Relaxed structures: P63mc MgTe(10-10) on Fm-3m Mg2Ge(111)

1 cell of MgTe(10-10) on 2 of Mg2Ge(111), with [1-210] along [10-1]; the film is strained by +4.5% and −1.5% in the plane and −1.0% along its normal. The learned potential PET-MAD placed the film on the substrate, for up to three pairs of terminations. DFT then relaxed up to 6 Å on each side of the interface, with the rest of the substrate held and the rest of the film rigid, and the same atoms of each slab alone.

The interface (14 Ge, 38 Mg and 10 Te atoms), relaxed in r2SCAN+rVV10:
62
Lattice="4.4848 0 0 0 7.7679 0 0 0 56" pbc="T T F"
Mg 4.484 2.59 6.585
Mg 2.242 6.474 6.585
Ge 4.483 0 7.287
Ge 2.241 3.884 7.287
Mg 2.243 1.295 8.286
Mg 0.001 5.179 8.286
Mg 0.001 0 10.084
Mg 2.244 3.884 10.084
Ge 2.243 1.295 11.025
Ge 0 5.179 11.025
Mg 0 2.589 11.925
Mg 2.242 6.473 11.925
Mg 2.242 1.295 13.755
Mg 0 5.179 13.755
Ge 0 2.589 14.671
Ge 2.242 6.473 14.671
Mg 0 0 15.586
Mg 2.242 3.884 15.586
Mg 0 2.589 17.417
Mg 2.242 6.473 17.417
Ge 0 0 18.333
Ge 2.242 3.884 18.333
Mg 2.242 1.295 19.248
Mg 0 5.179 19.248
Mg 0 0 21.079
Mg 2.242 3.884 21.079
Ge 2.242 1.295 21.995
Ge 0 5.179 21.995
Mg 0 2.589 22.91
Mg 2.242 6.473 22.91
Mg 2.242 1.295 24.741
Mg 0 5.179 24.741
Ge 0 2.576 25.62
Ge 2.242 6.489 25.698
Mg 0 0.011 26.59
Mg 2.242 3.875 26.554
Mg 4.484 2.615 28.337
Mg 2.242 6.461 28.476
Ge 2.242 3.879 29.252
Ge 4.484 0.034 29.455
Mg 2.242 1.428 30.179
Mg 4.484 5.04 30.178
Mg 0.001 0.042 32.168
Te 0 5.172 32.919
Te 2.243 1.178 33.471
Mg 2.243 3.957 33.826
Mg 2.243 0.029 36.161
Te 2.243 4.972 36.406
Te 0.001 1.021 37.55
Mg 0 3.865 37.557
Mg 0.001 7.749 40.148
Te 4.484 4.905 40.156
Te 2.244 1.021 41.454
Mg 2.243 3.865 41.462
Te 2.241 4.905 44.06
Mg 2.243 7.749 44.052
Mg 4.483 3.821 45.31
Te 0.002 0.986 45.385
Te 0.001 4.799 47.954
Mg 0.002 7.739 48.054
Mg 2.243 3.309 48.596
Te 2.245 0.774 49.454

The strained slab of P63mc MgTe(10-10) alone (10 Mg and 10 Te atoms), relaxed in r2SCAN+rVV10:
20
Lattice="4.4848 0 0 0 7.7679 0 0 0 30.72" pbc="T T F"
Te 0 4.672 6.715
Mg 0.002 7.209 7.567
Mg 2.242 3.87 8.114
Te 2.245 0.932 8.205
Te 2.243 4.891 10.781
Mg 2.243 7.728 10.85
Te 0.002 1.044 12.102
Mg 0.001 3.888 12.109
Mg 0.002 0.004 14.7
Te 0 4.928 14.708
Te 2.245 1.044 16.006
Mg 2.243 3.888 16.013
Mg 2.244 0.004 18.604
Te 2.242 4.928 18.612
Te 0.003 1.009 19.937
Mg 4.484 3.844 19.862
Te 0.002 4.823 22.506
Mg 0.003 7.763 22.606
Mg 2.243 3.333 23.148
Te 2.246 0.797 24.006
